Relaxed structures from a DFT study of W on Rh's site at the coherent twin boundary on (111) in Rh (Fm-3m)

They can include metastable forms and reference structures, such as a clean host or a free molecule. Learned potentials proposed many of the starting structures, and made any amorphous part.

A guest at one site (Rh191W), relaxed in r2SCAN:
192
Lattice="8.0634 -4.6554 0 0 9.3109 0 0 0 35.1183" pbc="T T T"
Rh 5.378 -0.001 -0.001
Rh 2.688 4.658 -0.001
Rh 8.062 4.654 -0.001
Rh 5.376 -3.104 2.19
Rh 1.345 -0.774 2.189
Rh 4.03 -0.774 2.189
Rh 6.717 -0.774 2.187
Rh 0.002 1.552 2.189
Rh 2.688 1.552 2.198
Rh 5.374 1.552 2.189
Rh 1.345 3.878 2.189
Rh 4.031 3.878 2.189
Rh 6.722 3.881 2.187
Rh 0 6.207 2.19
Rh 2.688 6.204 2.187
Rh 6.723 -3.876 4.388
Rh 5.371 -1.551 4.388
Rh 8.05 -1.544 4.363
Rh 1.346 0.777 4.395
Rh 4.03 0.777 4.395
Rh 6.716 0.779 4.388
Rh 2.688 3.102 4.395
Rh 5.389 3.111 4.363
Rh 1.343 5.427 4.388
Rh 4.033 5.427 4.388
Rh 2.688 7.743 4.363
Rh 0.004 7.76 4.388
Rh 4.03 -2.326 6.575
Rh 6.722 -2.327 6.575
Rh 2.688 0.014 6.604
Rh 5.383 -0.004 6.573
Rh 1.356 2.321 6.604
Rh 4.02 2.321 6.604
Rh 6.717 2.329 6.575
Rh 0 4.653 6.575
Rh 2.688 4.664 6.573
Rh 5.375 4.653 6.575
Rh 8.056 4.651 6.573
Rh 1.346 6.984 6.575
Rh 5.376 -3.104 8.777
Rh 1.345 -0.765 8.777
Rh 4.03 -0.765 8.777
Rh 6.722 -0.777 8.777
Rh 0.01 1.548 8.777
Rh 5.365 1.548 8.777
W 2.688 1.552 8.777
Rh 1.353 3.873 8.777
Rh 4.023 3.873 8.777
Rh 6.717 3.878 8.777
Rh 0 6.207 8.777
Rh 2.688 6.21 8.777
Rh 4.03 -2.326 10.98
Rh 6.722 -2.327 10.98
Rh 2.688 0.014 10.95
Rh 5.383 -0.004 10.982
Rh 1.356 2.321 10.95
Rh 4.02 2.321 10.95
Rh 6.717 2.329 10.98
Rh 0 4.653 10.98
Rh 2.688 4.664 10.982
Rh 5.375 4.653 10.98
Rh 8.056 4.651 10.982
Rh 1.346 6.984 10.98
Rh 6.723 -3.876 13.166
Rh 5.371 -1.551 13.166
Rh 8.05 -1.544 13.191
Rh 1.346 0.777 13.16
Rh 4.03 0.777 13.16
Rh 6.716 0.779 13.166
Rh 2.688 3.102 13.16
Rh 5.389 3.111 13.191
Rh 1.343 5.427 13.166
Rh 4.033 5.427 13.166
Rh 2.688 7.743 13.191
Rh 0.004 7.76 13.166
Rh 5.376 -3.104 15.364
Rh 1.345 -0.774 15.365
Rh 4.03 -0.774 15.365
Rh 6.717 -0.774 15.368
Rh 0.002 1.552 15.365
Rh 2.688 1.552 15.357
Rh 5.374 1.552 15.365
Rh 1.345 3.878 15.365
Rh 4.031 3.878 15.365
Rh 6.722 3.881 15.368
Rh 0 6.207 15.364
Rh 2.688 6.204 15.368
Rh 4.032 -2.328 17.561
Rh 6.72 -2.328 17.561
Rh 2.688 0.001 17.559
Rh 5.378 -0.001 17.556
Rh 1.345 2.327 17.559
Rh 4.031 2.327 17.559
Rh 6.719 2.328 17.561
Rh 0 4.655 17.561
Rh 2.688 4.658 17.556
Rh 5.376 4.655 17.561
Rh 8.062 4.654 17.556
Rh 1.344 6.983 17.561
Rh 6.72 -3.88 19.754
Rh 2.688 -1.551 19.755
Rh 5.376 -1.552 19.754
Rh 1.345 0.776 19.754
Rh 4.031 0.776 19.754
Rh 6.719 0.776 19.754
Rh 0.001 3.103 19.755
Rh 2.688 3.103 19.754
Rh 5.375 3.103 19.755
Rh 1.344 5.431 19.754
Rh 4.032 5.431 19.754
Rh 0 7.759 19.754
Rh 1.344 -0.776 21.95
Rh 4.032 -0.776 21.95
Rh 6.719 -0.776 21.949
Rh 0 1.552 21.95
Rh 5.376 1.552 21.95
Rh 1.344 3.879 21.95
Rh 4.032 3.879 21.95
Rh 6.72 3.88 21.949
Rh 2.688 6.207 21.949
Rh 5.376 -3.104 21.95
Rh 2.688 1.552 21.953
Rh 0 6.207 21.95
Rh 4.032 -2.328 24.137
Rh 6.72 -2.328 24.137
Rh 0 0 24.137
Rh 2.688 0 24.137
Rh 5.376 0 24.137
Rh 1.344 2.328 24.137
Rh 4.032 2.328 24.137
Rh 6.719 2.328 24.137
Rh 0 4.655 24.137
Rh 2.688 4.656 24.137
Rh 5.376 4.655 24.137
Rh 1.344 6.983 24.137
Rh 6.719 -3.88 26.336
Rh 2.688 -1.552 26.336
Rh 5.376 -1.552 26.336
Rh 1.344 0.776 26.336
Rh 4.031 0.776 26.336
Rh 6.72 0.776 26.336
Rh 0 3.104 26.336
Rh 2.688 3.103 26.336
Rh 5.376 3.104 26.336
Rh 1.344 5.432 26.336
Rh 4.032 5.432 26.336
Rh 0 7.759 26.336
Rh 4.032 -2.328 28.536
Rh 6.72 -2.328 28.536
Rh 0 0 28.536
Rh 2.688 0 28.536
Rh 5.376 0 28.536
Rh 1.344 2.328 28.536
Rh 4.032 2.328 28.536
Rh 6.719 2.328 28.536
Rh 0 4.655 28.536
Rh 2.688 4.656 28.536
Rh 5.376 4.655 28.536
Rh 1.344 6.983 28.536
Rh 5.376 -3.104 30.723
Rh 1.344 -0.776 30.723
Rh 4.032 -0.776 30.723
Rh 6.719 -0.776 30.724
Rh 0 1.552 30.723
Rh 2.688 1.552 30.72
Rh 5.376 1.552 30.723
Rh 1.344 3.879 30.723
Rh 4.032 3.879 30.723
Rh 6.72 3.88 30.724
Rh 0 6.207 30.723
Rh 2.688 6.207 30.724
Rh 6.72 -3.88 32.919
Rh 2.688 -1.551 32.918
Rh 5.376 -1.552 32.919
Rh 1.345 0.776 32.919
Rh 4.031 0.776 32.919
Rh 6.719 0.776 32.919
Rh 0.001 3.103 32.918
Rh 2.688 3.103 32.919
Rh 5.375 3.103 32.918
Rh 1.344 5.431 32.919
Rh 4.032 5.431 32.919
Rh 0 7.759 32.919
Rh 4.032 -2.328 35.112
Rh 6.72 -2.328 35.112
Rh 2.688 0.001 35.114
Rh 1.345 2.327 35.114
Rh 4.031 2.327 35.114
Rh 6.719 2.328 35.112
Rh 0 4.655 35.112
Rh 5.376 4.655 35.112
Rh 1.344 6.983 35.112

A guest at one site (Rh191W), relaxed in r2SCAN:
192
Lattice="8.0634 -4.6554 0 0 9.3109 0 0 0 35.1183" pbc="T T T"
Rh 0 0 0
Rh 5.364 -3.097 2.17
Rh 1.342 -0.775 2.195
Rh 4.028 -0.773 2.193
Rh 6.719 -0.781 2.193
Rh 0 1.549 2.195
Rh 2.7 1.559 2.17
Rh 5.38 1.554 2.193
Rh 1.345 3.875 2.193
Rh 4.035 3.882 2.193
Rh 6.722 3.881 2.195
Rh 0 6.194 2.17
Rh 2.683 6.209 2.193
Rh 6.73 -3.885 4.403
Rh 2.694 -1.555 4.387
Rh 5.374 -1.553 4.39
Rh 1.334 0.77 4.403
Rh 4.032 0.777 4.39
Rh 6.721 0.775 4.39
Rh 0 3.11 4.387
Rh 2.689 3.103 4.39
Rh 5.37 3.1 4.387
Rh 1.343 5.431 4.39
Rh 4.032 5.433 4.39
Rh 0 7.771 4.403
Rh 4.032 -2.328 6.576
Rh 6.731 -2.349 6.577
W 0 0 6.608
Rh 2.664 0 6.577
Rh 5.376 0 6.579
Rh 1.332 2.306 6.577
Rh 4.031 2.328 6.576
Rh 6.732 2.348 6.577
Rh 0 4.656 6.576
Rh 2.688 4.655 6.579
Rh 5.4 4.656 6.577
Rh 1.331 7.004 6.577
Rh 5.37 -3.1 8.784
Rh 1.353 -0.781 8.767
Rh 4.033 -0.776 8.776
Rh 6.719 -0.775 8.776
Rh 0 1.562 8.767
Rh 2.694 1.555 8.784
Rh 5.375 1.551 8.776
Rh 1.345 3.881 8.776
Rh 4.03 3.879 8.776
Rh 6.711 3.875 8.767
Rh 0 6.2 8.784
Rh 2.689 6.206 8.776
Rh 4.028 -2.326 10.982
Rh 6.715 -2.33 10.982
Rh 0 0 10.978
Rh 2.688 0.005 10.982
Rh 5.376 0 10.981
Rh 1.349 2.325 10.982
Rh 4.035 2.33 10.982
Rh 6.724 2.325 10.982
Rh 0 4.651 10.982
Rh 2.688 4.655 10.981
Rh 5.376 4.661 10.982
Rh 1.339 6.98 10.982
Rh 6.72 -3.88 13.166
Rh 2.687 -1.551 13.167
Rh 5.374 -1.551 13.17
Rh 1.344 0.776 13.166
Rh 4.034 0.777 13.17
Rh 6.72 0.774 13.17
Rh 0 3.102 13.167
Rh 2.69 3.105 13.17
Rh 5.377 3.104 13.167
Rh 1.344 5.429 13.17
Rh 4.03 5.433 13.17
Rh 0 7.759 13.166
Rh 5.376 -3.104 15.364
Rh 1.344 -0.776 15.364
Rh 4.032 -0.776 15.363
Rh 6.72 -0.775 15.363
Rh 0 1.551 15.364
Rh 2.688 1.552 15.364
Rh 5.375 1.552 15.363
Rh 1.344 3.88 15.363
Rh 4.031 3.879 15.363
Rh 6.72 3.88 15.364
Rh 0 6.207 15.364
Rh 2.688 6.207 15.363
Rh 4.032 -2.328 17.558
Rh 6.72 -2.328 17.558
Rh 0 0 17.559
Rh 2.688 0 17.558
Rh 5.376 0 17.559
Rh 1.344 2.327 17.558
Rh 4.032 2.328 17.558
Rh 6.72 2.328 17.558
Rh 0 4.655 17.558
Rh 2.688 4.655 17.559
Rh 5.376 4.656 17.558
Rh 1.344 6.983 17.558
Rh 6.72 -3.88 19.754
Rh 2.688 -1.552 19.753
Rh 5.376 -1.552 19.753
Rh 1.344 0.776 19.754
Rh 4.032 0.776 19.753
Rh 6.719 0.776 19.753
Rh 0 3.104 19.753
Rh 2.688 3.104 19.753
Rh 5.375 3.104 19.753
Rh 1.344 5.431 19.753
Rh 4.032 5.431 19.753
Rh 0 7.759 19.754
Rh 5.376 -3.104 21.949
Rh 1.344 -0.776 21.95
Rh 4.032 -0.776 21.949
Rh 6.72 -0.776 21.949
Rh 0 1.552 21.95
Rh 2.688 1.552 21.949
Rh 5.375 1.552 21.949
Rh 1.344 3.88 21.949
Rh 4.032 3.879 21.949
Rh 6.72 3.88 21.95
Rh 0 6.207 21.949
Rh 2.688 6.207 21.949
Rh 4.032 -2.328 24.136
Rh 6.719 -2.328 24.136
Rh 0 0 24.136
Rh 2.688 0 24.136
Rh 5.376 0 24.136
Rh 1.344 2.328 24.136
Rh 4.032 2.328 24.136
Rh 6.72 2.328 24.136
Rh 0 4.656 24.136
Rh 2.688 4.655 24.136
Rh 5.376 4.655 24.136
Rh 1.344 6.983 24.136
Rh 6.72 -3.88 26.335
Rh 2.688 -1.552 26.336
Rh 5.376 -1.552 26.336
Rh 1.344 0.776 26.335
Rh 4.032 0.776 26.336
Rh 6.719 0.776 26.336
Rh 0 3.104 26.336
Rh 2.688 3.104 26.336
Rh 5.376 3.104 26.336
Rh 1.344 5.431 26.336
Rh 4.032 5.431 26.336
Rh 0 7.76 26.335
Rh 4.031 -2.327 28.536
Rh 6.719 -2.328 28.535
Rh 0 0 28.534
Rh 2.688 0 28.535
Rh 5.376 0 28.536
Rh 1.344 2.328 28.535
Rh 4.032 2.328 28.536
Rh 6.72 2.328 28.535
Rh 0 4.655 28.536
Rh 2.688 4.655 28.536
Rh 5.376 4.655 28.535
Rh 1.344 6.983 28.535
Rh 5.376 -3.104 30.722
Rh 1.343 -0.775 30.722
Rh 4.031 -0.776 30.723
Rh 6.72 -0.776 30.723
Rh 0 1.551 30.722
Rh 2.687 1.551 30.722
Rh 5.376 1.552 30.723
Rh 1.344 3.879 30.723
Rh 4.032 3.879 30.723
Rh 6.72 3.88 30.722
Rh 0 6.208 30.722
Rh 2.688 6.208 30.723
Rh 6.72 -3.88 32.919
Rh 2.689 -1.553 32.921
Rh 5.375 -1.552 32.916
Rh 1.344 0.776 32.919
Rh 4.032 0.776 32.916
Rh 6.72 0.776 32.916
Rh 0 3.105 32.921
Rh 2.688 3.104 32.916
Rh 5.374 3.103 32.921
Rh 1.344 5.431 32.916
Rh 4.032 5.432 32.916
Rh 0 7.759 32.919
Rh 4.03 -2.327 35.111
Rh 6.72 -2.328 35.111
Rh 2.687 0 35.111
Rh 5.376 0 35.114
Rh 1.344 2.327 35.111
Rh 4.033 2.329 35.111
Rh 6.72 2.328 35.111
Rh 0 4.654 35.111
Rh 2.688 4.655 35.114
Rh 5.376 4.655 35.111
Rh 1.344 6.984 35.111

A guest at one site (Rh191W), relaxed in r2SCAN:
192
Lattice="8.0634 -4.6554 0 0 9.3109 0 0 0 35.1183" pbc="T T T"
Rh 4.027 -2.326 -0.003
Rh 0.002 0.001 -0.003
Rh 2.686 0.001 -0.003
Rh 5.372 0.003 -0.003
Rh 1.344 2.326 -0.003
Rh 6.724 2.329 -0.003
Rh -0.001 4.651 -0.003
Rh 2.689 4.651 -0.003
Rh 5.379 4.658 -0.003
Rh 5.375 -3.101 2.193
Rh 1.344 -0.766 2.204
Rh 4.037 -0.779 2.19
Rh 6.718 -0.777 2.193
Rh 0.009 1.547 2.204
Rh 2.679 1.547 2.204
Rh 5.376 1.554 2.193
Rh 1.344 3.886 2.19
Rh 4.034 3.879 2.193
Rh 6.714 3.876 2.19
Rh 0.002 6.206 2.193
Rh 2.686 6.206 2.193
Rh 6.741 -3.879 4.39
Rh 5.375 -1.552 4.39
Rh 2.677 -1.533 4.39
W 1.344 0.776 4.387
Rh 4.01 0.776 4.39
Rh 6.72 0.776 4.389
Rh 0.01 3.085 4.39
Rh 2.678 3.085 4.39
Rh 5.376 3.104 4.39
Rh 1.344 5.431 4.39
Rh 4.032 5.431 4.389
Rh 0.011 7.777 4.39
Rh 4.033 -2.326 6.577
Rh 6.714 -2.324 6.58
Rh 0.012 0.007 6.565
Rh 2.676 0.007 6.565
Rh 5.375 -0.002 6.577
Rh 1.344 2.314 6.565
Rh 4.038 2.331 6.58
Rh 6.718 2.329 6.577
Rh 0.002 4.656 6.577
Rh 2.686 4.656 6.577
Rh 5.376 4.654 6.577
Rh 1.344 6.976 6.58
Rh 1.344 -0.775 8.777
Rh 4.043 -0.782 8.803
Rh 6.723 -0.777 8.779
Rh 5.373 1.549 8.779
Rh 0.001 1.551 8.777
Rh 2.687 1.551 8.777
Rh 8.062 1.555 8.779
Rh 1.344 3.892 8.803
Rh 4.028 3.879 8.779
Rh 6.709 3.873 8.803
Rh 2.689 6.211 8.779
Rh 5.378 6.205 8.779
Rh 4.033 -2.329 10.984
Rh 6.72 -2.328 10.982
Rh 0 0 10.978
Rh 2.688 0 10.978
Rh 5.378 -0.001 10.984
Rh 1.344 2.328 10.978
Rh 4.031 2.327 10.982
Rh 6.718 2.326 10.984
Rh -0.001 4.657 10.984
Rh 2.688 4.657 10.984
Rh 5.374 4.655 10.984
Rh 1.344 6.984 10.982
Rh 6.72 -3.879 13.169
Rh 2.687 -1.551 13.169
Rh 5.375 -1.551 13.17
Rh 1.344 0.776 13.166
Rh 4.031 0.776 13.169
Rh 6.72 0.776 13.165
Rh 0 3.103 13.169
Rh 2.688 3.103 13.169
Rh 5.376 3.104 13.17
Rh 1.344 5.431 13.17
Rh 4.032 5.431 13.165
Rh 0.001 7.76 13.169
Rh 5.376 -3.104 15.364
Rh 1.344 -0.776 15.364
Rh 4.032 -0.776 15.364
Rh 6.72 -0.776 15.364
Rh 0 1.552 15.364
Rh 2.688 1.552 15.364
Rh 5.375 1.552 15.364
Rh 1.344 3.88 15.364
Rh 4.031 3.879 15.364
Rh 6.719 3.879 15.364
Rh 0 6.208 15.364
Rh 2.688 6.208 15.364
Rh 4.032 -2.328 17.558
Rh 6.72 -2.328 17.56
Rh 0 0 17.559
Rh 2.688 0 17.559
Rh 5.376 0 17.558
Rh 1.344 2.328 17.559
Rh 4.031 2.328 17.56
Rh 6.719 2.328 17.558
Rh 0 4.656 17.558
Rh 2.688 4.656 17.558
Rh 5.375 4.655 17.558
Rh 1.344 6.984 17.56
Rh 6.719 -3.879 19.753
Rh 2.688 -1.552 19.753
Rh 5.376 -1.552 19.754
Rh 1.344 0.776 19.754
Rh 4.032 0.776 19.753
Rh 6.72 0.776 19.753
Rh 0 3.104 19.753
Rh 2.688 3.104 19.753
Rh 5.376 3.104 19.754
Rh 1.344 5.431 19.754
Rh 4.032 5.431 19.753
Rh 0 7.759 19.753
Rh 5.376 -3.104 21.949
Rh 1.344 -0.776 21.949
Rh 4.032 -0.776 21.949
Rh 6.72 -0.776 21.949
Rh 0 1.552 21.949
Rh 2.688 1.552 21.949
Rh 5.376 1.552 21.949
Rh 1.344 3.88 21.949
Rh 4.032 3.88 21.949
Rh 6.719 3.88 21.949
Rh 0 6.207 21.949
Rh 2.688 6.207 21.949
Rh 4.032 -2.328 24.136
Rh 6.719 -2.328 24.135
Rh 0 0 24.135
Rh 2.688 0 24.135
Rh 5.376 0 24.136
Rh 1.344 2.328 24.135
Rh 4.032 2.328 24.135
Rh 6.719 2.328 24.136
Rh 0 4.656 24.136
Rh 2.688 4.656 24.136
Rh 5.375 4.655 24.136
Rh 1.344 6.983 24.135
Rh 6.72 -3.879 26.335
Rh 2.687 -1.552 26.335
Rh 5.376 -1.552 26.336
Rh 1.344 0.776 26.332
Rh 4.032 0.776 26.335
Rh 6.72 0.776 26.335
Rh 0 3.103 26.335
Rh 2.688 3.103 26.335
Rh 5.376 3.104 26.336
Rh 1.344 5.431 26.336
Rh 4.032 5.431 26.335
Rh 0 7.759 26.335
Rh 4.032 -2.327 28.535
Rh 6.72 -2.328 28.534
Rh 0.001 0 28.534
Rh 2.687 0 28.534
Rh 5.375 0 28.535
Rh 1.344 2.327 28.534
Rh 4.031 2.327 28.534
Rh 6.72 2.328 28.535
Rh 0 4.655 28.535
Rh 2.688 4.655 28.535
Rh 5.376 4.655 28.535
Rh 1.344 6.984 28.534
Rh 5.375 -3.103 30.719
Rh 1.344 -0.775 30.721
Rh 4.033 -0.777 30.724
Rh 6.719 -0.776 30.719
Rh 0 1.552 30.721
Rh 2.687 1.552 30.721
Rh 5.376 1.552 30.719
Rh 1.344 3.881 30.724
Rh 4.032 3.88 30.719
Rh 6.718 3.879 30.724
Rh 0 6.207 30.719
Rh 2.688 6.207 30.719
Rh 6.72 -3.879 32.915
Rh 2.687 -1.551 32.915
Rh 5.373 -1.55 32.915
Rh 1.344 0.776 32.922
Rh 4.031 0.776 32.915
Rh 6.72 0.776 32.918
Rh 0 3.103 32.915
Rh 2.688 3.103 32.915
Rh 5.378 3.105 32.915
Rh 1.344 5.429 32.915
Rh 4.032 5.431 32.918
Rh 0.001 7.759 32.915
Rh 6.707 -2.321 35.091
Rh 4.044 2.335 35.091
Rh 1.344 6.969 35.091

A guest at one site (Rh191W), relaxed in r2SCAN:
192
Lattice="8.0634 -4.6554 0 0 9.3109 0 0 0 35.1183" pbc="T T T"
Rh 6.72 -2.326 -0.003
Rh 2.688 0.01 0.01
Rh 8.062 -0.001 -0.003
Rh 1.353 2.323 0.01
Rh 4.023 2.323 0.01
Rh 6.719 2.33 -0.003
Rh 5.377 4.654 -0.003
Rh 1.346 6.982 -0.003
Rh 4.03 6.982 -0.003
Rh 5.376 -3.104 2.193
Rh 1.355 -0.757 2.193
Rh 4.021 -0.757 2.193
Rh 6.719 -0.776 2.194
Rh 0.022 1.552 2.193
W 2.688 1.552 2.19
Rh 5.354 1.552 2.193
Rh 1.355 3.861 2.193
Rh 4.021 3.861 2.193
Rh 6.72 3.88 2.194
Rh 0 6.207 2.193
Rh 2.688 6.207 2.194
Rh 5.377 -1.55 4.39
Rh 8.057 -1.548 4.393
Rh 1.353 0.781 4.377
Rh 4.023 0.781 4.377
Rh 6.719 0.774 4.39
Rh 2.688 3.093 4.377
Rh 5.382 3.107 4.393
Rh 8.062 3.105 4.39
Rh 1.346 5.432 4.39
Rh 4.03 5.432 4.39
Rh 6.72 5.43 4.39
Rh 2.688 7.752 4.393
Rh 4.032 -2.323 6.578
Rh 6.723 -2.33 6.578
Rh 2.688 0.003 6.577
Rh 5.387 -0.007 6.6
Rh 1.346 2.326 6.577
Rh 4.029 2.326 6.577
Rh 6.716 2.325 6.578
Rh 8.052 4.649 6.6
Rh 0.004 4.654 6.578
Rh 2.688 4.669 6.6
Rh 5.371 4.654 6.578
Rh 1.343 6.988 6.578
Rh 5.376 -3.104 8.779
Rh 1.344 -0.776 8.783
Rh 4.032 -0.776 8.783
Rh 6.718 -0.775 8.783
Rh 0 1.552 8.783
Rh 2.688 1.552 8.777
Rh 5.376 1.552 8.783
Rh 1.344 3.88 8.783
Rh 4.032 3.88 8.783
Rh 6.721 3.88 8.783
Rh 0 6.207 8.779
Rh 2.688 6.206 8.783
Rh 4.031 -2.328 10.98
Rh 6.72 -2.327 10.98
Rh 0 0 10.982
Rh 2.688 0.001 10.98
Rh 5.376 0 10.982
Rh 1.344 2.327 10.98
Rh 4.031 2.327 10.98
Rh 6.719 2.329 10.98
Rh -0.001 4.655 10.98
Rh 2.688 4.655 10.982
Rh 5.376 4.655 10.98
Rh 1.345 6.983 10.98
Rh 6.719 -3.88 13.168
Rh 2.688 -1.552 13.167
Rh 5.376 -1.552 13.168
Rh 1.344 0.776 13.168
Rh 4.032 0.776 13.168
Rh 6.72 0.776 13.168
Rh 0 3.104 13.167
Rh 2.688 3.104 13.168
Rh 5.376 3.104 13.167
Rh 1.344 5.432 13.168
Rh 4.032 5.432 13.168
Rh 0 7.759 13.168
Rh 5.376 -3.104 15.363
Rh 1.344 -0.776 15.363
Rh 4.032 -0.776 15.363
Rh 6.72 -0.776 15.363
Rh 0 1.552 15.363
Rh 2.688 1.552 15.363
Rh 5.376 1.552 15.363
Rh 1.344 3.879 15.363
Rh 4.032 3.879 15.363
Rh 6.719 3.879 15.363
Rh 0 6.207 15.363
Rh 2.688 6.207 15.363
Rh 4.032 -2.328 17.558
Rh 6.72 -2.328 17.558
Rh 0 0 17.558
Rh 2.688 0 17.558
Rh 5.376 0 17.558
Rh 1.344 2.328 17.558
Rh 4.032 2.328 17.558
Rh 6.719 2.328 17.558
Rh 0 4.655 17.558
Rh 2.688 4.656 17.558
Rh 5.376 4.655 17.558
Rh 1.344 6.983 17.558
Rh 6.72 -3.88 19.753
Rh 2.688 -1.552 19.753
Rh 5.376 -1.552 19.753
Rh 1.344 0.776 19.752
Rh 4.032 0.776 19.752
Rh 6.719 0.776 19.753
Rh 0 3.104 19.753
Rh 2.688 3.104 19.752
Rh 5.376 3.104 19.753
Rh 1.344 5.431 19.753
Rh 4.032 5.431 19.753
Rh 0 7.759 19.753
Rh 5.376 -3.104 21.948
Rh 1.344 -0.776 21.948
Rh 4.032 -0.776 21.948
Rh 6.719 -0.776 21.948
Rh 0 1.552 21.948
Rh 2.688 1.552 21.948
Rh 5.376 1.552 21.948
Rh 1.344 3.879 21.948
Rh 4.032 3.879 21.948
Rh 6.72 3.88 21.948
Rh 0 6.207 21.948
Rh 2.688 6.207 21.948
Rh 4.032 -2.328 24.135
Rh 6.72 -2.328 24.135
Rh 0 0 24.135
Rh 2.688 0 24.134
Rh 5.376 0 24.135
Rh 1.344 2.328 24.134
Rh 4.032 2.328 24.134
Rh 6.719 2.328 24.135
Rh 0 4.655 24.135
Rh 2.688 4.656 24.135
Rh 5.375 4.655 24.135
Rh 1.344 6.983 24.135
Rh 6.72 -3.88 26.335
Rh 2.688 -1.551 26.334
Rh 5.376 -1.552 26.335
Rh 1.345 0.776 26.334
Rh 4.031 0.776 26.334
Rh 6.719 0.776 26.335
Rh 0.001 3.103 26.334
Rh 2.688 3.102 26.334
Rh 5.375 3.103 26.334
Rh 1.344 5.431 26.335
Rh 4.032 5.431 26.335
Rh 0 7.759 26.335
Rh 4.032 -2.328 28.532
Rh 6.719 -2.328 28.532
Rh 2.688 0.001 28.534
Rh 5.377 -0.001 28.537
Rh 1.344 2.327 28.534
Rh 4.031 2.327 28.534
Rh 6.72 2.328 28.532
Rh 0 4.655 28.532
Rh 2.688 4.658 28.537
Rh 5.376 4.655 28.532
Rh 8.062 4.654 28.537
Rh 1.344 6.983 28.532
Rh 5.376 -3.104 30.721
Rh 1.344 -0.776 30.719
Rh 4.031 -0.776 30.719
Rh 6.718 -0.775 30.718
Rh 0.001 1.552 30.719
Rh 2.688 1.552 30.726
Rh 5.375 1.552 30.719
Rh 1.344 3.879 30.719
Rh 4.032 3.879 30.719
Rh 6.721 3.881 30.718
Rh 0 6.207 30.721
Rh 2.688 6.205 30.718
Rh 6.723 -3.877 32.919
Rh 5.372 -1.55 32.919
Rh 8.052 -1.545 32.897
Rh 1.346 0.777 32.92
Rh 4.03 0.777 32.92
Rh 6.716 0.778 32.919
Rh 2.688 3.102 32.92
Rh 5.387 3.11 32.897
Rh 1.343 5.427 32.919
Rh 4.032 5.427 32.919
Rh 2.688 7.745 32.897
Rh 0.004 7.761 32.919
Rh 5.381 -0.003 35.112
Rh 2.688 4.662 35.112
Rh 8.058 4.652 35.112
